Relaxed surfaces of KNa2BiTe3 (P213)

Miller indices refer to the conventional cell with roughly a = 9.8 Å. A slab's termination, or an adsorbate's site, needn't be the most stable one. Unless it was free, the lattice is the bulk crystal's, which may come from another functional.

A (100) slab (8 Bi, 8 K, 16 Na and 24 Te atoms), relaxed in r2SCAN+rVV10:
56
Lattice="9.7838 0 0 0 9.7838 0 0 0 34.9166" pbc="T T F"
Te 8.739 5.211 7.67
Na 1.736 6.387 8.473
Na 7.701 7.955 8.711
K 5.664 4.173 9.012
Te 4.601 7.484 8.956
Bi 4.389 0.441 9.763
Te 7.168 1.09 10.063
Te 2.34 3.793 10.199
Bi 9.31 4.556 10.392
K 0.724 0.834 10.848
Te 9.766 7.326 11.203
Na 3.146 6.605 11.858
Na 6.601 8.039 12.036
Te 3.762 0.001 12.526
Te 5.977 4.897 12.561
Na 6.61 1.754 13.26
Na 3.075 3.123 13.259
Te 9.761 2.276 13.921
K 9.04 5.597 14.171
Bi 0.446 9.293 14.605
Te 2.554 5.992 15.029
Te 7.445 8.627 15.051
Bi 5.354 5.323 15.361
K 4.144 9.016 15.844
Te 4.904 2.551 16.053
Na 1.721 3.13 16.723
Na 8.006 1.752 16.773
Te 1.098 9.763 17.389
Te 8.686 4.871 17.528
Na 1.778 6.644 18.144
Na 8.063 8.022 18.194
Te 4.88 7.443 18.863
K 5.64 4.124 19.073
Bi 4.43 0.431 19.556
Te 7.23 1.1 19.888
Te 2.339 3.735 19.866
Bi 9.338 4.401 20.312
K 0.744 0.705 20.745
Te 0.023 7.168 20.995
Na 3.174 6.646 21.657
Na 6.709 8.015 21.657
Te 3.807 0.005 22.356
Te 6.022 4.893 22.391
Na 3.183 3.148 22.881
Na 6.638 1.713 23.058
Te 0.018 2.434 23.714
K 9.06 5.726 24.069
Bi 0.474 9.447 24.525
Te 7.444 8.685 24.718
Te 2.616 5.981 24.854
Bi 5.394 5.333 25.154
K 4.12 9.064 25.904
Te 5.183 2.592 25.961
Na 2.083 3.063 26.205
Na 8.047 1.495 26.443
Te 1.044 0.319 27.246

A (110) slab (8 Bi, 8 K, 16 Na and 24 Te atoms), relaxed in r2SCAN+rVV10:
56
Lattice="9.7838 0 0 0 13.8364 0 0 0 29.2608" pbc="T T F"
Te 8.809 12.09 7.88
K 5.696 10.628 8.267
Te 7.293 2.802 8.824
Bi 0.257 3.416 8.8
Te 2.513 9.589 8.888
K 4.053 2.354 9.338
Bi 9.503 9.798 9.427
Na 1.682 12.669 9.603
Na 6.908 5.781 9.924
Te 0.222 5.877 10.237
Na 7.986 13.796 10.393
Te 4.779 13.013 10.533
Na 3.104 7.107 10.618
Te 1.086 1.717 10.986
Te 6.03 8.542 11.201
Na 7.998 3.289 12.002
Te 4.82 4.499 11.997
Na 3.124 10.434 11.967
Te 9.734 11.218 11.991
K 9.059 7.95 12.818
Na 1.683 4.451 12.851
Na 6.652 11.32 12.898
Bi 4.403 0.667 12.966
Bi 5.324 6.933 13.54
Te 7.189 0.748 13.733
Te 2.553 7.766 13.755
K 0.728 13.835 13.961
Te 8.664 5.072 14.613
Te 3.772 12.224 14.647
K 5.62 3.461 15.3
Te 2.297 2.711 15.528
Te 7.445 9.53 15.506
Bi 0.432 10.363 15.721
Bi 9.295 2.792 16.295
Na 1.76 5.976 16.363
K 4.167 9.346 16.443
Na 6.575 12.844 16.41
Na 3.106 0.17 17.259
Te 4.842 6.077 17.269
Na 8.016 6.862 17.294
Te 9.712 12.797 17.263
Te 1.138 8.754 18.06
Te 5.978 1.742 18.275
Na 7.996 10.188 18.643
Te 9.671 4.282 18.728
Na 3.094 3.5 18.867
Te 5.114 11.418 19.023
Na 2.016 11.514 19.337
Na 6.573 4.626 19.658
Bi 4.612 7.498 19.834
K 8.945 1.105 19.923
Te 2.402 0.657 20.437
Te 7.405 7.706 20.373
Bi 5.149 0.043 20.461
K 0.804 6.668 20.994
Te 3.917 5.206 21.381

A (111) slab (8 Bi, 8 K, 16 Na and 24 Te atoms), relaxed in r2SCAN+rVV10 with the first 23 atoms held:
56
Lattice="13.8364 0 0 6.9182 11.9827 0 0 0 25.775" pbc="T T F"
Na 14.786 3.446 10.795
Na 9.427 9.437 10.795
Na 17.295 11.083 10.795
Te 2.58 0.586 11.75
Te 12.039 1.942 11.75
Te 6.135 9.455 11.75
K 11.451 5.371 12.157
K 17.295 7.231 12.157
K 12.763 11.363 12.157
Na 6.918 3.994 12.346
Te 14.715 5.39 13.429
Te 11.147 8.527 13.429
Te 15.647 10.049 13.429
Na 9.375 1.419 13.598
Na 3.459 3.154 13.598
Na 7.92 7.41 13.598
K 0 0 13.91
Te 6.149 1.631 14.707
Te 9.349 4.509 14.707
Te 5.256 5.842 14.707
Bi 13.208 3.631 15.163
Bi 17.924 9.623 15.163
Bi 10.377 10.711 15.163
Te 11.021 0.355 7.831
Te 1.715 2.26 7.831
Te 8.018 9.367 7.831
Na 15.977 5.385 8.249
Na 10.512 7.437 8.249
Na 15.021 11.144 8.249
K 6.918 3.994 8.359
Te 12.953 5.581 9.033
Te 16.363 8.427 9.033
Te 12.193 9.957 9.033
Na 0 0 9.245
Bi 3.936 1.638 9.437
Bi 10.45 2.59 9.437
Bi 6.368 7.755 9.437
Bi 13.836 7.988 10.364
Te 7.939 1.536 10.541
Te 4.279 4.34 10.541
Te 8.537 6.107 10.541
Na 13.836 7.988 15.174
Bi 6.918 3.994 16.08
Te 11.055 0.391 16.242
Te 1.729 2.213 16.242
Te 7.97 9.379 16.242
Na 16.071 5.524 16.267
Na 10.585 7.286 16.267
Na 14.854 11.156 16.267
Na 0 0 17.447
Te 12.945 5.515 17.352
Te 16.424 8.453 17.352
Te 12.14 9.997 17.352
K 4.536 1.271 17.768
K 10.468 3.293 17.768
K 5.75 7.419 17.768

A (210) slab (12 Bi, 12 K, 24 Na and 36 Te atoms), relaxed in r2SCAN+rVV10 with the first 30 atoms held:
84
Lattice="9.7838 0 0 0 21.8773 0 0 0 28.3011" pbc="T T F"
Bi 9.339 14.718 11.764
Bi 4.447 4.972 12.162
Na 8.01 7.957 12.155
Te 4.902 8.91 12.548
Na 1.774 17.694 12.756
Te 7.232 4.875 12.94
Te 3.794 2.286 13.018
K 0.759 4.036 12.981
Te 5.99 13.036 13.113
Te 7.443 21.395 13.164
Na 1.737 8.608 13.374
Bi 0.445 0.199 13.554
Te 4.882 17.437 13.754
K 4.133 20.859 13.811
Na 8.046 18.279 14.007
Na 3.154 14.537 14.294
K 9.025 11.957 14.49
Te 9.774 15.379 14.547
Bi 5.336 10.74 14.747
Na 6.629 2.331 14.928
Te 2.551 11.421 15.137
Te 1.098 19.78 15.189
K 5.651 6.903 15.32
Te 8.686 8.652 15.283
Te 2.34 6.064 15.361
Na 6.666 15.121 15.545
Te 0.01 2.029 15.753
Na 3.118 2.981 16.146
Bi 9.339 5.967 16.139
Bi 4.447 18.098 16.537
Bi 5.334 13.87 7.149
Te 4.304 16.631 7.783
Na 7.376 17.382 7.839
Te 7.935 14.277 8.161
Te 6.198 20.394 8.152
K 1.162 12.776 8.461
Te 4.38 11.718 8.769
Te 7.573 7.943 8.902
Na 1.853 4.312 8.988
K 4.267 7.967 9.215
Bi 0.403 8.898 9.193
Na 1.598 17.277 9.317
Te 4.902 4.204 9.396
Na 8.071 4.956 9.848
K 9.033 20.858 9.987
Te 9.763 2.279 10.118
Bi 5.078 18.721 10.063
Na 2.913 1.245 10.19
Na 6.802 11.013 10.596
Te 2.555 19.998 10.649
K 5.686 15.255 10.744
Te 1.371 6.744 10.829
Te 8.592 17.437 10.892
Te 2.302 14.824 11.034
Na 6.818 2.059 11.247
Te 0.121 10.855 11.286
Na 3.216 11.791 11.843
Na 8.108 21.025 16.458
Te 5.013 0.084 17.015
Na 1.926 8.879 17.055
Te 7.194 17.992 17.267
Te 3.7 15.378 17.409
Te 6.263 4.195 17.472
K 0.794 17.56 17.557
Te 7.447 12.818 17.652
Na 1.91 21.803 17.705
Na 7.805 9.694 18.111
Te 4.871 8.66 18.183
Bi 0.186 14.095 18.238
K 4.141 11.958 18.314
Na 3.179 5.983 18.453
Te 0.01 6.735 18.905
Na 6.49 15.538 18.984
Bi 5.295 2.04 19.108
K 9.159 2.972 19.086
Na 6.744 6.627 19.313
Te 2.682 2.996 19.399
Te 9.272 21.098 19.532
K 6.054 20.04 19.841
Te 1.306 12.422 20.149
Te 3.044 18.539 20.141
Na 2.484 15.434 20.462
Te 9.196 16.185 20.518
Bi 0.442 18.946 21.152
